Relaxed structures: R-3m NaTmS2(10-14) on Fm-3m CaF2(110)

2 cells of NaTmS2(10-14) on 3 of CaF2(110), with [1-210] along [1-10]; the film is strained by +2.5% and −1.5% in the plane and +0.1% along its normal. The learned potential PET-MAD placed the film on the substrate, for up to three pairs of terminations. DFT then relaxed up to 6 Å on each side of the interface, with the rest of the substrate held and the rest of the film rigid, and the same atoms of each slab alone.

The interface (30 Ca, 60 F, 14 Na, 28 S and 14 Tm atoms), relaxed in r2SCAN+rVV10:
146
Lattice="3.8374 0 0 0 16.2806 0 0 0 50.4" pbc="T T F"
F 0.003 1.426 6.748
F 0.003 6.853 6.748
F 0.003 12.28 6.748
F 0.003 4 6.756
F 0.003 9.427 6.756
F 0.003 14.854 6.756
Ca 1.921 2.713 6.936
Ca 1.921 8.14 6.936
Ca 1.921 13.567 6.936
Ca 0.001 0 8.607
Ca 0.001 5.427 8.607
Ca 0.001 10.854 8.607
F 1.921 1.349 8.71
F 1.921 4.078 8.712
F 1.921 6.775 8.71
F 1.921 9.505 8.712
F 1.921 12.202 8.71
F 1.921 14.932 8.712
F 0.001 1.355 10.594
Ca 1.919 2.713 10.63
F 0.001 4.071 10.595
F 0.001 6.782 10.594
Ca 1.919 8.14 10.63
F 0.001 9.498 10.595
F 0.001 12.208 10.594
Ca 1.919 13.567 10.63
F 0.001 14.925 10.595
Ca 0 0 12.524
F 1.919 1.357 12.524
F 1.919 4.07 12.524
Ca 0 5.427 12.524
F 1.919 6.784 12.524
F 1.919 9.497 12.524
Ca 0 10.854 12.524
F 1.919 12.21 12.524
F 1.919 14.924 12.524
F 0 1.357 14.442
Ca 1.919 2.713 14.442
F 0 4.07 14.442
F 0 6.784 14.442
Ca 1.919 8.14 14.442
F 0 9.497 14.442
F 0 12.21 14.442
Ca 1.919 13.567 14.442
F 0 14.924 14.442
Ca 0 0 16.361
F 1.919 1.357 16.361
F 1.919 4.07 16.361
Ca 0 5.427 16.361
F 1.919 6.784 16.361
F 1.919 9.497 16.361
Ca 0 10.854 16.361
F 1.919 12.21 16.361
F 1.919 14.924 16.361
F 0 1.357 18.28
Ca 1.919 2.713 18.28
F 0 4.07 18.28
F 0 6.784 18.28
Ca 1.919 8.14 18.28
F 0 9.497 18.28
F 0 12.21 18.28
Ca 1.919 13.567 18.28
F 0 14.924 18.28
F 1.919 9.513 20.15
F 1.919 1.347 20.169
F 1.919 4.061 20.217
Ca 0 5.407 20.164
F 1.919 6.748 20.155
Ca 0 10.878 20.181
F 1.919 14.902 20.238
Ca 0 16.259 20.185
F 1.919 12.232 20.274
F 0 1.382 22.014
F 0 6.758 22.048
Ca 1.919 8.096 22.046
F 0 9.429 21.966
Ca 1.919 2.68 22.114
F 0 14.923 22.139
F 0 4.069 22.183
F 0 12.209 22.251
Ca 1.919 13.614 22.288
F 1.919 1.325 23.847
F 1.919 9.448 23.818
Ca 0 0.099 23.949
Ca 0 5.489 23.94
Ca 0 10.632 23.884
F 1.919 6.732 23.992
F 1.919 15.034 24.114
F 1.919 4.04 24.363
F 1.919 12.005 24.437
Na 1.919 7.828 26.319
S 0 1.641 26.477
Tm 1.919 3.469 26.524
S 0 10.015 26.558
S 0 5.449 26.664
Tm 1.919 11.887 26.664
S 0 13.751 26.707
Na 1.919 15.799 26.742
S 1.919 3.681 29.237
S 1.919 11.873 29.334
Na 0 1.536 29.371
Tm 0 5.569 29.366
S 1.919 7.467 29.449
Na 0 9.667 29.36
Tm 0 13.746 29.407
S 1.919 15.648 29.505
S 0.001 5.576 32.067
S 0.001 13.717 32.067
Na 1.919 3.476 32.165
Tm 1.919 7.546 32.163
Na 1.919 11.617 32.165
Tm 1.919 15.687 32.163
S 3.837 1.379 32.262
S 3.837 9.519 32.262
Tm 0 1.363 34.947
Na 0 5.433 34.949
S 1.919 7.533 34.851
Tm 0 9.504 34.947
Na 0 13.574 34.949
S 1.919 15.674 34.851
S 1.918 3.336 35.046
S 1.918 11.476 35.046
S 0.001 1.35 37.635
S 0.001 9.49 37.635
Tm 1.919 3.32 37.731
Na 1.919 7.39 37.733
Tm 1.919 11.46 37.731
Na 1.919 15.531 37.733
S 3.837 5.293 37.83
S 3.837 13.433 37.83
S 1.919 3.373 40.483
S 1.919 11.514 40.483
Na 3.836 1.252 40.584
Tm 0 5.291 40.583
S 1.918 7.246 40.583
Na 3.836 9.392 40.584
Tm 0 13.431 40.583
S 1.918 15.386 40.583
Tm 1.919 7.406 43.227
Tm 1.919 15.546 43.227
S 0.002 5.443 43.321
S 0.002 13.583 43.321
Na 1.922 3.199 43.387
Na 1.922 11.339 43.387
S 0.002 1.077 43.511
S 0.002 9.217 43.511

The strained slab of R-3m NaTmS2(10-14) alone (14 Na, 28 S and 14 Tm atoms), relaxed in r2SCAN+rVV10:
56
Lattice="3.8374 0 0 0 16.2806 0 0 0 30.24" pbc="T T F"
S 0.004 1.742 6.643
S 0.004 9.882 6.643
Na 1.922 7.712 6.734
Na 1.923 15.853 6.734
S 0.004 5.427 6.833
S 0.003 13.567 6.833
Tm 1.922 3.512 6.945
Tm 1.922 11.652 6.945
Na 0.003 1.48 9.517
S 1.922 3.668 9.528
Tm 0.003 5.584 9.535
Na 0.003 9.62 9.517
S 1.922 11.809 9.528
Tm 0.003 13.724 9.535
S 1.922 7.463 9.635
S 1.922 15.603 9.635
S 0.004 5.565 12.238
S 0.004 13.706 12.238
Na 1.921 3.465 12.335
Tm 1.922 7.535 12.334
Na 1.921 11.605 12.335
Tm 1.922 15.676 12.334
S 0.002 1.368 12.433
S 0.002 9.508 12.433
S 1.922 7.522 15.022
S 1.922 15.663 15.022
Tm 0.003 1.352 15.118
Na 0.003 5.422 15.119
Tm 0.003 9.492 15.118
Na 0.003 13.562 15.119
S 1.921 3.325 15.217
S 1.921 11.465 15.217
S 0.004 1.339 17.806
S 0.004 9.479 17.806
Tm 1.922 3.309 17.902
Na 1.921 7.379 17.903
Tm 1.922 11.449 17.902
Na 1.921 15.52 17.903
S 0.002 5.282 18.001
S 0.002 13.422 18.001
S 1.922 3.362 20.653
S 1.922 11.502 20.653
Na 0.002 1.241 20.755
Tm 0.003 5.279 20.753
S 1.921 7.234 20.753
Na 0.002 9.381 20.755
Tm 0.003 13.42 20.753
S 1.921 15.375 20.753
Tm 1.922 7.395 23.398
Tm 1.922 15.535 23.398
S 0.005 5.432 23.492
S 0.005 13.572 23.492
Na 1.925 3.188 23.558
Na 1.925 11.328 23.558
S 0.005 1.066 23.681
S 0.005 9.206 23.681
